Relaxed surfaces of Hf6TeO14 (P-1)

Miller indices refer to the conventional cell with roughly a = 18.9 Å, b = 5.2 Å, c = 5.3 Å, alpha = 89.8°, beta = 99.5°, gamma = 98.1°. A slab's termination, or an adsorbate's site, needn't be the most stable one. Unless it was free, the lattice is the bulk crystal's, which may come from another functional.

A (31-1) slab (48 Hf, 112 O and 8 Te atoms), relaxed in r2SCAN with the first 70 atoms held:
168
Lattice="7.4397 0 0 -0.0607 21.3999 0 0 0 27.4462" pbc="T T F"
O 1.089 10.95 11.383
O 0.713 17.411 11.44
O 4.928 11.479 11.545
Hf 1.882 2.727 11.6
Hf 6.077 18.226 11.739
O 0.246 3.76 11.818
Hf 6.007 2.64 11.857
Hf 2.86 12.317 11.863
O 4.383 19.351 11.892
O 1.157 13.413 12.041
Hf 2.665 18.075 12.015
O 5.169 4.58 12.053
Te 6.993 6.433 12.072
Hf 3.634 21.252 12.099
Te 3.572 5.559 12.178
O 5.396 7.412 12.197
Hf 6.87 12.14 12.151
Hf 0.399 15.316 12.236
O 1.908 19.979 12.209
O 2.879 8.232 12.433
Hf 4.558 9.352 12.393
O 6.122 14.04 12.358
Hf 0.205 21.075 12.387
Hf 4.428 15.166 12.512
O 5.637 0.513 12.706
Hf 1.243 9.265 12.651
O 2.352 15.981 12.811
O 2.036 1.042 12.867
O 6.548 10.059 12.939
O 6.186 16.49 12.984
O 2.972 10.631 13.149
O 2.706 4.119 13.176
O 6.848 19.326 13.299
O 3.635 13.409 13.43
O 0.399 7.527 13.554
O 6.339 2.583 13.892
O 3.043 18.101 14.016
O 7.27 12.184 14.147
O 4.033 5.991 14.27
O 3.706 20.879 14.298
O 0.191 0.051 14.507
O 0.492 15.02 14.462
O 4.702 9.068 14.579
O 4.326 15.529 14.635
O 1.101 9.597 14.74
Hf 5.495 0.845 14.796
Hf 2.25 16.344 14.935
O 3.859 1.878 15.014
Hf 2.181 0.759 15.053
Hf 6.473 10.435 15.059
O 0.556 17.47 15.088
O 1.342 2.698 15.249
O 4.77 11.531 15.237
Hf 6.278 16.194 15.21
Te 3.166 4.552 15.268
Hf 3.044 10.258 15.347
Hf 7.247 19.37 15.295
Te 7.185 3.677 15.374
O 1.57 5.53 15.393
Hf 4.012 13.435 15.432
O 5.521 18.097 15.405
O 6.492 6.35 15.628
Hf 0.731 7.47 15.589
O 2.295 12.159 15.554
Hf 3.818 19.194 15.583
Hf 0.601 13.285 15.707
Hf 4.857 7.383 15.847
O 1.75 20.031 15.902
O 5.965 14.099 16.007
O 5.589 20.56 16.063
O 6.437 6.07 7.37
O 3.304 0.304 7.625
O 4.178 10.198 7.791
O 0.035 15.882 7.76
O 3.982 3.249 7.925
O 0.323 3.547 8.091
O 0.699 18.837 8.139
O 4.488 19.114 8.217
O 4.959 13.009 8.265
O 1.265 13.259 8.367
Hf 5.637 4.531 8.468
O 1.541 6.292 8.475
Hf 2.493 20.142 8.541
O 0.712 21.271 8.545
Te 3.486 8.711 8.649
O 6.81 10.472 8.613
O 5.825 0.469 8.739
Hf 2.397 4.39 8.717
Te 7.332 7.132 8.681
Hf 6.746 14.322 8.662
O 4.936 15.409 8.712
O 4.034 5.578 8.834
Hf 6.498 19.907 8.819
O 1.807 9.449 8.937
O 2.544 15.977 8.873
Hf 4.045 1.46 9.038
Hf 0.09 1.741 9.007
Hf 3.277 14.03 8.96
Hf 0.79 17.042 9.189
Hf 4.24 17.264 9.164
Hf 5.155 11.295 9.33
Hf 0.981 11.398 9.269
O 2.054 2.341 9.543
O 5.844 2.858 9.726
O 6.201 17.858 9.661
O 3.006 11.981 9.784
O 2.574 18.339 9.847
O 6.605 5.843 9.939
O 6.82 12.536 10.06
O 3.189 21.155 10.113
O 4.396 9.336 10.244
O -0.012 15.296 10.254
O 2.62 4.471 10.707
O 6.819 20.035 10.785
O 3.601 14.148 10.922
O 0.166 1.351 11.078
O 0.416 7.846 11.08
O 4.333 16.899 11.245
O 4.009 1.882 11.303
O 2.73 8.228 16.143
O 2.345 14.611 16.201
O 6.323 2.264 16.366
O 6.572 8.759 16.368
O 3.077 17.362 16.525
O 4.119 5.639 16.739
O 7.299 11.476 16.662
O 2.342 0.774 17.202
O 6.69 16.214 17.192
O 3.489 10.355 17.333
O 7.297 18.974 17.386
O 0.133 4.267 17.507
O 4.104 13.171 17.599
O 0.895 7.252 17.72
O 3.672 19.529 17.662
O 0.477 13.652 17.786
O 4.685 7.769 17.903
Hf 1.522 20.215 18.116
Hf 5.697 20.112 18.178
Hf 2.438 14.246 18.282
Hf 5.887 14.469 18.258
Hf 6.648 8.369 18.439
Hf 2.694 8.65 18.409
O 4.931 0.662 18.509
Hf 3.401 17.48 18.486
O 2.705 4.532 18.613
Hf 0.18 11.603 18.627
O 4.134 15.533 18.573
Hf 4.342 5.72 18.73
O 0.913 9.641 18.708
O 1.742 16.101 18.734
Te 3.253 1.399 18.797
Te 6.846 2.978 18.765
Hf 7.371 17.188 18.784
O 7.307 21.038 18.833
O 5.966 10.239 18.901
Hf 4.184 11.368 18.905
O 5.198 3.819 18.971
Hf 1.101 5.579 18.978
O 5.413 18.251 19.08
O 2.19 12.396 19.229
O 1.719 18.501 19.181
O 5.979 12.673 19.307
O 6.415 6.563 19.355
O 2.757 6.861 19.521
O 6.643 15.628 19.687
O 2.5 21.312 19.655
O 3.435 9.806 19.822
O 0.301 4.04 20.076

A (21-2) slab (60 Hf, 140 O and 10 Te atoms), relaxed in r2SCAN with the first 102 atoms held:
210
Lattice="11.6584 0 0 -1.3543 18.7122 0 0 0 29.228" pbc="T T F"
O 10.735 9.703 11.846
O 3.344 15.568 11.921
O 1.732 6.29 11.987
Hf 4.303 13.765 12.125
O 1.836 3.793 12.165
O 7.611 3.879 12.153
Hf 1.598 16.581 12.22
Hf 8.415 0.124 12.344
O 8.268 6.273 12.311
O 4.378 7.248 12.309
O 5.635 9.457 12.255
O 1.745 10.432 12.252
Hf 5.71 2.94 12.438
O 2.402 12.826 12.41
O 8.177 12.912 12.399
O 6.67 1.136 12.642
O 8.281 10.415 12.576
O 10.937 7.002 12.717
Hf 0.333 5.171 12.916
Hf 6.623 11.367 12.945
O -0.419 17.335 12.87
O 5.478 17.338 12.907
O 1.578 1.069 13.033
Te 9.299 7.872 13.008
O 9.396 1.754 13.131
Hf 0.394 13.609 13.068
Hf 9.338 16.403 13.188
O 4.156 4.236 13.253
O 10.069 4.207 13.285
O 10.309 14.602 13.401
O 4.309 1.701 13.495
O 4.549 12.096 13.611
O 10.462 12.068 13.643
Hf 3.927 18.613 13.708
Hf 2.566 2.694 13.828
O 5.222 14.549 13.764
Te 5.319 8.431 13.887
O 1.382 15.234 13.863
Hf 7.995 4.936 13.951
Hf 2.627 11.132 13.98
O 2.025 17.681 14.026
O 7.786 17.677 13.988
O 3.682 9.301 14.178
O 6.338 5.888 14.32
O 7.949 15.167 14.253
O 6.441 3.392 14.497
O 0.558 3.478 14.486
Hf 8.908 13.364 14.457
O 1.215 5.871 14.644
O 8.984 6.846 14.641
O 10.24 9.056 14.587
O 6.351 10.031 14.584
Hf 6.203 16.179 14.552
O 7.007 12.424 14.743
O 1.124 12.51 14.731
Hf 0.008 18.435 14.676
Hf 10.315 2.538 14.771
O 1.228 10.014 14.908
O 11.275 0.735 14.975
O 3.883 6.601 15.05
Hf 4.938 4.77 15.248
O 4.186 16.933 15.203
O 10.083 16.937 15.24
Te 2.246 7.471 15.341
Hf -0.43 10.966 15.277
O 6.183 0.668 15.365
Hf 4.999 13.208 15.4
O 2.343 1.353 15.464
Hf 2.284 16.002 15.52
O 3.016 3.806 15.617
O 8.761 3.834 15.585
O 3.256 14.201 15.733
O 8.914 1.3 15.827
O 9.154 11.695 15.943
O 3.409 11.666 15.975
Hf 8.532 18.211 16.04
O 9.827 14.148 16.097
Hf 7.171 2.293 16.16
Te 9.924 8.03 16.22
O 5.987 14.833 16.195
Hf 0.942 4.535 16.284
Hf 7.233 10.731 16.312
O 0.733 17.276 16.321
O 6.63 17.279 16.358
O 8.287 8.9 16.511
O 0.895 14.766 16.586
O 10.943 5.487 16.652
O 11.046 2.99 16.829
O 5.163 3.076 16.818
Hf 1.855 12.962 16.79
O 3.187 8.654 16.919
O 10.956 9.629 16.917
Hf -0.85 15.778 16.885
O 5.82 5.47 16.976
O 1.93 6.445 16.973
Hf 4.613 18.034 17.008
Hf 3.262 2.137 17.103
O -0.046 12.023 17.075
O 5.729 12.109 17.063
O 5.833 9.612 17.241
O 4.222 0.334 17.307
O 8.489 6.199 17.382
O 10.686 6.18 7.283
O 1.867 6.912 7.258
Te 0.17 7.649 7.525
O 4.255 4.537 7.716
O 3.993 1.557 8.416
Hf 2.749 5.452 8.433
O 7.734 18.25 8.452
O 6.747 2.248 8.583
O 0.919 4.482 8.661
Hf 5.024 3.105 8.99
O 0.797 13.347 9.084
O 7.554 15.124 9.116
Hf 7.575 0.515 9.195
Hf 10.409 5.586 9.277
O 0.067 7.342 9.388
O 10.253 15.981 9.377
O 4.369 18.17 9.462
O 8.911 6.69 9.7
Hf 8.438 16.749 9.685
O 8.932 4.191 9.847
O 1.168 10.253 9.769
O 3.617 6.686 9.892
Hf 3.819 0.459 10.029
O 3.059 4.159 10.031
Hf -0.679 14.224 9.967
O 1.958 1.462 10.202
O 3.56 12.94 10.238
O 9.295 12.948 10.165
Hf 1.153 3.284 10.269
O 6.353 7.281 10.291
Hf 1.821 12.224 10.404
Hf 7.503 5.527 10.634
Te 4.791 8.161 10.64
O 8.528 1.472 10.701
O 5.618 4.509 10.734
Hf 7.383 13.997 10.744
O 6.605 17.677 10.681
O 0.924 17.78 10.652
O 4.766 2.049 10.84
O 11.296 2.012 10.977
O 11.222 4.602 10.959
O 5.606 15.028 10.997
Hf 4.754 16.833 11.016
Te 0.793 9.128 11.247
Hf 0.727 0.225 11.411
O -0.116 12.529 11.384
O 5.964 12.544 11.421
O 0.508 14.996 11.432
Hf 9.604 3.057 11.471
Hf 3.4 5.37 11.65
O 8.385 15.574 11.558
O 9.129 18.046 11.563
Hf 9.677 11.61 11.753
O 3.189 18.07 11.764
Hf 9.546 4.292 17.475
O 3.021 16.544 17.464
Hf 4.165 10.532 17.578
O 10.838 0.328 17.67
O 8.74 16.568 17.665
O 7.057 0.906 17.796
O 1.601 3.358 17.807
O 7.681 3.373 17.844
Hf 9.619 12.845 17.757
Hf 6.838 15.677 17.817
Te 6.772 6.774 17.981
O 1.959 0.874 18.231
Hf 1.457 17.782 18.212
O 8.002 11.3 18.269
O 7.928 13.89 18.251
O 2.8 13.853 18.389
Hf 0.182 1.905 18.484
O 1.947 11.393 18.494
O -0.963 14.43 18.527
O -0.394 16.937 18.547
Te 2.774 7.741 18.588
Hf 0.062 10.375 18.594
O 5.287 16.834 18.576
Hf 5.744 3.678 18.824
O 1.212 8.621 18.938
O 4.005 2.962 18.99
Hf 6.412 12.618 18.959
O 5.607 14.44 19.026
O 9.928 2.954 19.064
O 4.506 11.743 19.197
Hf 3.746 15.443 19.199
Hf 8.244 1.678 19.261
O 3.948 9.216 19.337
O 10.291 11.711 19.381
O 6.397 5.649 19.459
O 10.312 9.212 19.528
Hf 9.431 17.866 19.543
O 7.498 8.56 19.84
O 1.842 16.444 19.766
O 7.617 18.634 19.851
Hf 8.815 10.316 19.951
Hf -0.01 15.387 20.033
O 0.011 0.778 20.112
O 6.769 2.555 20.144
Hf 2.541 12.797 20.238
O 6.646 11.42 20.567
O 0.819 13.654 20.645
Hf 4.817 10.45 20.795
O 3.572 14.345 20.812
O 10.135 16.364 20.776
O 3.31 11.365 21.512
Te 7.395 8.253 21.703
O 8.537 9.722 21.946
O 5.698 8.99 21.97
